Relaxed crystal structures

ThNF (R-3m), relaxed in HSE06:
{"group": "R-3m", "cell": {"a": 3.995, "c": 20.32}, "sites": [["Th", "6c", 0, 0, 0.2381], ["N", "6c", 0, 0, 0.1226], ["F", "6c", 0, 0, 0.3684]]}

TiNF (Imma), relaxed in HSE06:
{"group": "Imma", "cell": {"a": 3.849, "b": 3.958, "c": 9.913}, "sites": [["Ti", "4e", 0, 0.25, 0.097], ["N", "4e", 0, 0.25, 0.9164], ["F", "4e", 0, 0.25, 0.3392]]}

HfNF (Pbcm), relaxed in HSE06:
{"group": "Pbcm", "cell": {"a": 5.173, "b": 5.347, "c": 5.476}, "sites": [["Hf", "4d", 0.1738, 0.0097, 0.25], ["N", "4c", 0.9779, 0.25, 0], ["F", "4d", 0.4623, 0.3311, 0.25]]}

Na3(N3)2F (P-3m1), relaxed in HSE06:
{"group": "P-3m1", "cell": {"a": 3.553, "c": 12.835}, "sites": [["F", "1a", 0, 0, 0], ["Na", "2d", "1/3", "2/3", 0.1], ["Na", "1b", 0, 0, 0.5], ["N", "2d", "2/3", "1/3", 0.2089], ["N", "2d", "2/3", "1/3", 0.2996], ["N", "2d", "2/3", "1/3", 0.3903]]}

Na3(N3)2F (Immm), relaxed in HSE06:
{"group": "Immm", "cell": {"a": 3.532, "b": 5.264, "c": 14.533}, "sites": [["F", "2a", 0, 0, 0], ["Na", "2d", 0.5, 0, 0.5], ["Na", "4j", 0.5, 0, 0.1068], ["N", "4i", 0, 0, 0.2238], ["N", "4i", 0, 0, 0.3031], ["N", "4i", 0, 0, 0.384]]}

ThHfN2F2 (P21), relaxed in HSE06:
{"group": "P2_1", "cell": {"a": 6.296, "b": 5.599, "c": 5.632, "beta": 109.96}, "sites": [["Hf", "2a", 0.3579, 0.02, 0.9387], ["Th", "2a", 0.2975, 0.508, 0.4288], ["N", "2a", 0.4807, 0.7679, 0.2412], ["N", "2a", 0.5004, 0.7668, 0.7633], ["F", "2a", -0.0404, 0.3717, 0.0899], ["F", "2a", 0.0713, 0.1996, 0.6203]]}

ThNF (P4/nmm), relaxed in HSE06:
{"group": "P4/nmm", "origin": 2, "cell": {"a": 4.044, "c": 5.859}, "sites": [["Th", "2c", 0.25, 0.25, 0.2001], ["N", "2a", 0.75, 0.25, 0], ["F", "2b", 0.75, 0.25, 0.5]]}

HfNF (P4/nmm), relaxed in HSE06:
{"group": "P4/nmm", "origin": 2, "cell": {"a": 3.692, "c": 5.305}, "sites": [["Hf", "2c", 0.25, 0.25, 0.188], ["N", "2a", 0.75, 0.25, 0], ["F", "2b", 0.75, 0.25, 0.5]]}

Mg2NF (I41/amd), relaxed in HSE06:
{"group": "I4_1/amd", "origin": 1, "cell": {"a": 4.172, "c": 10.063}, "sites": [["N", "4a", 0, 0, 0], ["F", "4b", 0, 0, 0.5], ["Mg", "8e", 0, 0, 0.2122]]}
